Relaxed surfaces of BaNd4Os5Si15 (I4)

Miller indices refer to the conventional cell with roughly a = 9.6 Å, c = 10.0 Å. A slab's termination, or an adsorbate's site, needn't be the most stable one. Unless it was free, the lattice is the bulk crystal's, which may come from another functional.

A (301) slab (4 Ba, 16 Nd, 20 Os and 60 Si atoms), relaxed in r2SCAN with the first 42 atoms held:
100
Lattice="9.5667 0 0 4.7834 15.703 0 0 0 29.2233" pbc="T T F"
Si 6.667 5.552 12.144
Os 3.816 2.767 12.211
Si 4.783 9.078 12.245
Si 8.615 3.739 12.55
Nd 0.963 0.958 12.663
Si 9.567 10.614 12.737
Os 6.673 7.796 12.852
Si 7.65 14.11 12.856
Si 11.59 8.776 13.207
Nd 3.82 5.999 13.268
Si 12.466 15.645 13.319
Si 5.791 3.493 13.357
Os 9.567 12.827 13.444
Si 4.783 13.827 13.764
Nd 6.695 11.036 13.883
Os 7.677 2.18 14.045
Si 10.544 4.967 13.975
Si 8.559 8.466 14.174
Si 2.76 3.184 14.325
Ba 4.783 0.495 14.523
Si 3.806 10.025 14.526
Os 10.535 7.21 14.686
Si 11.484 13.53 14.669
Si 5.735 8.198 14.974
Nd 7.655 5.417 15.086
Os 3.816 12.264 15.249
Si 6.667 15.049 15.182
Si 9.567 2.872 15.283
Si 8.615 13.236 15.588
Nd 10.53 10.455 15.701
Si 4.783 4.409 15.774
Os 1.89 1.59 15.889
Si 2.866 7.904 15.893
Si 6.807 2.57 16.244
Nd 13.387 15.496 16.305
Si 7.683 9.439 16.357
Si 5.791 12.991 16.394
Os 4.783 6.621 16.482
Si 9.567 7.621 16.801
Nd 1.912 4.831 16.92
Si 10.544 14.464 17.012
Os 7.677 11.677 17.083
Si 5.71 1.398 8.151
Si 3.928 5.099 8.341
Si 12.367 15.597 8.509
Os 5.694 3.688 8.704
Nd 2.877 2.123 9.202
Si 11.649 11.722 9.27
Si 9.435 15.225 9.395
Si 3.828 10.087 9.649
Si 9.468 1.057 9.667
Si 7.606 4.479 9.786
Nd 5.685 7.167 9.835
Os 11.413 13.944 9.871
Si 6.816 15.009 10.144
Si 2.978 6.108 10.308
Os 9.507 3.254 10.441
Nd 8.678 12.183 10.368
Si 10.672 9.833 10.511
Si 4.871 4.295 10.773
Si 5.659 11.187 10.86
Nd 6.704 1.553 11.015
Os 2.914 8.371 11.007
Si 13.39 14.65 11.041
Ba 9.52 6.739 11.203
Si 7.457 9.502 11.335
Si 3.798 0.525 11.534
Si 1.912 4.037 11.5
Os 5.788 13.412 11.586
Si 10.592 14.41 12.014
Nd 12.484 11.679 12.206
Si 3.794 2.319 17.167
Si 12.45 12.645 17.456
Si 8.664 3.804 17.633
Si 6.793 7.326 17.569
Os 5.752 1.031 17.743
Ba 4.816 9.992 17.881
Si 0.928 1.973 18.033
Nd 7.668 14.997 18.039
Os 8.604 6.041 18.25
Si 11.477 8.773 18.288
Si 9.552 12.465 18.271
Si 3.614 6.957 18.484
Nd 5.758 4.393 18.563
Si 7.728 1.747 18.801
Os 11.333 11.069 18.847
Si 4.912 13.801 18.83
Nd 8.721 9.376 19.13
Si 6.827 12.264 19.236
Os 9.503 0.317 19.415
Si 2.976 3.239 19.372
Si 10.517 6.667 19.401
Si 4.568 1.338 19.749
Nd 11.468 14.53 19.803
Os 2.857 5.43 19.976
Si 8.477 13.384 20.573
Si 10.288 11.821 20.736
Ba 9.618 3.649 20.808
Si 1.594 0.132 20.912
Os 8.542 15.542 21.254

A (130) slab (8 Ba, 32 Nd, 40 Os and 120 Si atoms), relaxed in r2SCAN:
200
Lattice="9.9711 0 0 0 30.2527 0 0 0 27.9011" pbc="T T F"
Si 7.304 2.3 7.939
Si 5.765 4.056 8.244
Os 3.43 3.87 8.283
Si 0.715 18.914 8.316
Si 2.415 1.774 8.362
Nd 0.028 3.78 8.375
Os 8.381 18.794 8.397
Nd 5.061 18.783 8.508
Si 2.229 20.822 8.535
Si 2.39 5.958 8.568
Si 7.292 5.988 8.57
Si 7.365 20.86 8.561
Os 3.5 7.971 8.948
Si 0.775 22.848 8.877
Os 8.385 22.913 8.894
Ba 4.657 27.252 8.9
Si 5.862 8.011 8.962
Ba 9.803 12.206 9.024
Nd 4.868 22.889 9.028
Nd 9.945 7.943 9.11
Si 2.131 24.868 9.133
Si 7.264 24.961 9.085
Si 2.41 10.005 9.213
Si 7.233 10.021 9.265
Si 0.709 26.869 9.402
Os 8.362 27.008 9.416
Si 0.514 0.974 9.51
Os 3.467 12.064 9.596
Si 5.829 12.11 9.578
Os 8.218 1.177 9.741
Si 2.434 29.905 9.679
Si 2.496 14.182 9.809
Si 7.462 29.173 9.759
Si 7.239 14.181 9.868
Nd 4.958 1.395 10.048
Si 5.778 16.118 10.019
Os 3.439 16.291 10.041
Si 2.356 18.407 10.118
Si 7.331 3.465 10.204
Nd 0.03 16.362 10.179
Si 2.509 3.669 10.364
Si 7.41 18.237 10.37
Os 8.442 5.556 10.634
Os 3.373 20.542 10.636
Si 0.846 5.565 10.669
Nd 5.02 5.597 10.708
Nd 9.869 20.517 10.71
Si 5.743 20.594 10.711
Si 7.33 22.656 10.931
Si 2.455 7.655 10.982
Si 2.287 22.628 11.024
Si 7.361 7.635 11.08
Os 3.365 24.753 11.18
Si 5.717 24.85 11.172
Os 8.447 9.736 11.312
Si 0.835 9.826 11.323
Nd 9.862 24.682 11.297
Nd 4.983 9.758 11.424
Si 2.351 26.912 11.485
Si 7.362 26.881 11.487
Si 5.766 28.994 11.645
Si 7.37 11.819 11.724
Si 2.436 11.858 11.667
Nd 0.067 29.007 11.673
Os 3.424 29.056 11.669
Si 7.376 0.664 11.943
Si 0.809 13.886 11.886
Os 8.437 13.915 11.937
Nd 5.005 13.898 12.007
Si 2.401 15.879 12.135
Si 2.464 0.899 12.19
Si 7.358 15.989 12.225
Ba 9.887 2.958 12.274
Os 3.458 3.049 12.41
Si 5.794 3.071 12.384
Ba 4.855 18.094 12.446
Si 0.768 18.101 12.515
Os 8.401 18.115 12.515
Si 2.415 5.187 12.733
Si 7.378 5.269 12.732
Si 2.293 20.307 12.747
Si 7.323 20.241 12.769
Os 8.332 22.369 13.041
Nd 0.06 7.29 13.112
Os 3.436 7.298 13.09
Si 5.783 7.313 13.103
Si 0.721 22.325 13.051
Nd 4.94 22.396 13.062
Si 7.291 24.518 13.267
Si 2.343 24.569 13.294
Si 2.398 9.44 13.393
Si 7.383 9.459 13.401
Si 0.774 26.645 13.539
Nd 4.987 26.66 13.543
Os 8.387 26.629 13.588
Nd 0.072 11.538 13.776
Os 3.43 11.558 13.801
Si 5.793 11.55 13.793
Si 7.357 28.72 13.795
Si 2.447 28.754 13.828
Os 8.415 0.543 14.1
Si 0.807 0.551 14.108
Nd 5.057 0.563 14.125
Si 2.372 13.634 14.106
Si 7.432 13.6 14.073
Os 3.401 15.725 14.313
Nd 0.002 15.694 14.358
Si 5.76 15.709 14.362
Si 2.397 2.642 14.5
Si 7.383 2.661 14.508
Si 2.305 17.836 14.634
Si 7.328 17.784 14.607
Si 0.797 4.788 14.798
Nd 5.045 4.811 14.789
Os 8.422 4.803 14.811
Nd 9.925 19.958 14.839
Os 3.346 19.985 14.86
Si 5.707 20.029 14.85
Si 2.337 22.112 15.132
Si 2.392 6.832 15.169
Si 7.401 6.914 15.168
Si 7.279 22.047 15.154
Os 3.415 24.239 15.386
Si 5.754 24.253 15.386
Si 0.808 9.03 15.517
Os 8.444 9.053 15.492
Ba 9.84 24.26 15.455
Ba 4.901 9.143 15.627
Si 7.45 11.202 15.712
Si 2.372 26.365 15.676
Si 7.386 26.475 15.766
Nd 0.02 28.456 15.894
Si 2.39 11.437 15.958
Os 3.451 28.439 15.964
Si 5.794 28.468 16.015
Si 7.422 0.243 16.234
Si 2.384 0.282 16.177
Nd 5.052 13.346 16.228
Os 8.41 13.297 16.232
Si 0.78 13.36 16.256
Si 7.337 15.442 16.416
Si 2.376 15.473 16.414
Nd 9.969 2.344 16.477
Si 5.82 2.275 16.578
Os 3.461 2.365 16.589
Nd 4.877 17.672 16.604
Si 0.732 17.504 16.729
Os 8.351 17.601 16.721
Si 2.375 4.466 16.821
Si 7.441 4.446 16.919
Si 7.273 19.726 16.877
Si 2.345 19.698 16.97
Nd 0.034 6.504 17.193
Si 5.832 6.537 17.232
Si 0.757 21.759 17.19
Nd 4.884 21.836 17.191
Os 3.456 6.545 17.267
Os 8.359 21.812 17.265
Si 7.494 8.432 17.537
Si 2.425 24.117 17.531
Si 2.346 8.636 17.697
Nd 5.016 25.992 17.722
Si 7.341 23.947 17.783
Nd 9.944 10.706 17.853
Os 8.424 26.063 17.86
Si 0.792 26.236 17.882
Si 2.253 28.172 18.034
Si 2.477 13.18 18.142
Si 7.482 28.172 18.092
Os 3.232 10.924 18.16
Si 7.419 12.449 18.222
Os 8.452 0.037 18.305
Si 0.844 30.244 18.323
Si 5.5 11.127 18.391
Os 3.376 15.346 18.485
Si 5.695 15.485 18.499
Si 2.247 2.08 18.637
Si 7.395 2.096 18.688
Nd 4.96 4.159 18.791
Si 2.278 17.393 18.816
Si 7.117 17.486 18.768
Si 0.876 4.09 18.939
Nd 9.854 19.465 18.873
Ba 4.817 30.148 18.877
Os 8.486 4.13 18.953
Ba 9.643 15.101 19.001
Os 3.4 19.44 19.007
Si 5.76 19.505 19.024
Si 2.306 6.113 19.331
Si 7.376 6.143 19.333
Si 2.38 21.494 19.34
Si 7.215 21.532 19.366
Nd 0.076 23.571 19.393
Nd 5.014 8.321 19.526
Si 7.4 10.327 19.539
Os 3.395 23.56 19.504
Os 8.415 8.231 19.618
Si 5.701 23.439 19.585
Si 0.78 8.045 19.658
Si 2.319 9.801 19.962
